Relaxed structures from a DFT study of the aqueous equilibrium [CrOF4(OH)]⁻ + HF ⇌ [CrOF5]⁻ + H2O

They can include metastable forms and fragments. Learned potentials proposed many of the starting structures.

A dissolved species (1 Cr, 5 F and 1 O atoms, charge -1, singlet), relaxed in B3LYP-D4 in a continuum of water:
7
pbc="F F F"
Cr -0.052 0.135 0.019
F 0.621 -1.62 -0.238
F -0.918 -0.58 1.41
F 0.936 0.541 -1.416
F 1.388 0.351 1.055
F -1.376 -0.399 -1.055
O -0.599 1.572 0.224

A dissolved species with 12 outer waters (1 Cr, 5 F, 24 H and 13 O atoms, charge -1, singlet), relaxed in B3LYP-D4 in a continuum of water:
43
pbc="F F F"
Cr 4.233 0.922 2.501
F 3.355 -0.811 2.052
F 3.78 0.469 4.153
F 4.5 0.99 0.742
F 5.675 -0.098 2.646
F 2.6 1.559 2.25
O 4.909 2.262 2.841
O -3.71 -0.184 1.656
H -3.219 -0.839 1.104
H -4.558 -0.606 1.857
O 1.03 -1.494 3.208
H 1.912 -1.232 2.855
H 1.223 -2.105 3.934
O 2.791 2.235 -1.394
H 1.952 1.861 -1.02
H 3.394 2.269 -0.635
O -1.825 0.468 -1.502
H -2.42 1.087 -1.008
H -1.971 -0.397 -1.047
O -2.246 -1.819 -0.02
H -1.374 -2.163 0.325
H -2.696 -2.581 -0.414
O 2.236 -1.332 -0.329
H 2.751 -1.135 0.486
H 2.787 -1.026 -1.087
O -5.493 1.579 -2.195
H -6.181 0.927 -1.996
H -4.853 1.106 -2.783
O -3.677 1.973 -0.103
H -3.802 1.252 0.557
H -4.397 1.85 -0.763
O 0.123 -2.686 0.868
H 0.818 -2.312 0.285
H 0.354 -2.318 1.754
O -3.492 0.404 -3.691
H -2.827 0.359 -2.958
H -3.65 -0.517 -3.946
O 3.695 -0.184 -2.389
H 3.352 -0.343 -3.281
H 3.394 0.728 -2.152
O 0.639 0.969 -0.298
H -0.206 0.817 -0.78
H 1.095 0.096 -0.283

A dissolved species with 12 outer waters (1 Cr, 5 F, 24 H and 13 O atoms, charge -1, singlet), relaxed in B3LYP-D4 in a continuum of water:
43
pbc="F F F"
Cr 1.477 0.671 1.258
F 2.695 -0.375 2.309
F 0.551 0.774 2.785
F 2.627 0.359 -0.074
F 2.464 2.046 1.764
F 0.721 -0.929 0.929
O 0.453 1.465 0.418
O -0.841 -1.08 -1.412
H -0.286 -1.071 -0.61
H -0.84 -0.143 -1.73
O -0.94 1.533 -2.24
H -0.064 2.003 -2.214
H -1.282 1.664 -3.137
O 3.041 -1.047 -2.555
H 2.231 -1.564 -2.79
H 2.871 -0.711 -1.658
O -3.334 -1.006 -0.122
H -2.48 -1.149 -0.588
H -3.119 -1.097 0.833
O -2.859 1.759 -0.213
H -3.134 0.813 -0.215
H -2.157 1.796 -0.9
O 1.457 2.794 -2.21
H 2.046 2.271 -2.813
H 1.892 2.771 -1.344
O 3.008 1.32 -3.906
H 3.022 0.423 -3.48
H 2.547 1.192 -4.75
O 0.752 -2.445 -3.172
H 0.114 -1.975 -2.579
H 0.447 -2.254 -4.072
O -0.862 -2.047 4.351
H -1.516 -1.646 3.728
H -0.839 -1.442 5.108
O -2.153 1.698 2.429
H -2.305 1.804 1.455
H -1.19 1.629 2.539
O -2.746 -0.949 2.642
H -2.577 0.032 2.627
H -3.596 -1.052 3.098
O 1.763 -2.619 3.58
H 2.104 -1.826 3.118
H 0.836 -2.389 3.813
